Relaxed structures: Fm-3m ZrO2(111) on P-3m1 HfS2(0001)

1 cell of ZrO2(111) on 1 of HfS2(0001), with [1-10] along [11-20]; the film is strained by +1.0% and +1.0% in the plane and −0.9% along its normal. The learned potential PET-MAD placed the film on the substrate, for up to three pairs of terminations. DFT then relaxed up to 6 Å on each side of the interface, with the rest of the substrate held and the rest of the film rigid, and the same atoms of each slab alone.

The strained slab of Fm-3m ZrO2(111) alone (14 O and 7 Zr atoms), relaxed in r2SCAN+rVV10:
21
Lattice="3.6298 0 0 -1.8149 3.1435 0 0 0 32" pbc="T T F"
O 0.023 0.034 6.568
Zr 0.018 2.127 7.332
O 1.837 1.082 8.051
O 0.021 2.129 9.456
Zr 1.835 1.081 10.181
O 0.02 0.034 10.897
O 1.835 1.083 12.372
Zr 0.02 0.035 13.092
O 0.02 2.13 13.812
O 0.02 0.035 15.279
Zr 0.02 2.131 15.999
O 1.835 1.082 16.719
O 0.02 2.13 18.186
Zr 1.835 1.083 18.906
O 0.02 0.035 19.626
O 1.835 1.081 21.096
Zr 0.014 0.033 21.81
O 0.02 2.128 22.541
O 0.022 0.033 23.945
Zr 0.018 2.122 24.668
O 1.839 1.084 25.442
